Computed properties of Ag4InGaO8 (I-4)

Ag4InGaO8 was built from Cu2InO4 (I41/a; itself a constructed crystal) by replacing Cu by Ag, then replacing 50% of the In by Ga in an ordered pattern.

r2SCAN: meta-GGA DFT, gave the structure
MACE-MPA-0: machine-learned potential, relaxed for itself
HSE06: hybrid DFT, relaxed for itself

Computing times, on virtual CPUs of a shared Intel Xeon server
Method | k-points | One run
r2SCAN | 8×8×8 | 3.2 min on 2 CPUs
r2SCAN (second run) | 8×8×8 | 3.6 min on 1 CPU
HSE06 | 8×8×8 | 2.9 min on 16 CPUs
MACE-MPA-0 | n/a | under 1 s on 1 CPU
One run is the wall time to compute the 14-atom cell from scratch, at fixed geometry with those k-points, plus any analysis of its bands, orbitals and charges, which differs between methods.

A machine-learned potential finds that this structure, once disturbed, distorts and gains at least 14 meV per atom. HSE06 tends to make a metal's bands too wide and its moments too large, so a GGA is often nearer to measurement. The density of states is a broadened average over interpolated bands, and can be 20% or more from the value at the Fermi level itself.

data_Ag4InGaO8
_symmetry_space_group_name_H-M 'I-4'
_symmetry_Int_Tables_number 82
_cell_length_a 5.636
_cell_length_b 5.636
_cell_length_c 10.325
_cell_angle_alpha 90
_cell_angle_beta 90
_cell_angle_gamma 90
loop_
_atom_site_label
_atom_site_fract_x
_atom_site_fract_y
_atom_site_fract_z
O1 0.6805 0.1709 0.0438
O2 0.3362 0.2999 0.2051
Ag1 0.0011 0.7541 0.1286
Ga1 0.5 0 0.25
In1 0 0 0.5

Method | Formation energy (eV/atom) | Volume per atom (Å³) | Density of states within 0.4 eV of E_F (states/eV per atom)
r2SCAN | −0.637 | 11.71 | 0.47
MACE-MPA-0 | −0.679 | 12.07 | n/a
HSE06 | −0.315 | 11.87 | n/a

It has no band gap in r2SCAN, and the states at the Fermi level are mainly O p and Ag d.

At 0 K, r2SCAN finds it unstable, with imaginary vibration at the zone centre (down to 75i cm⁻¹).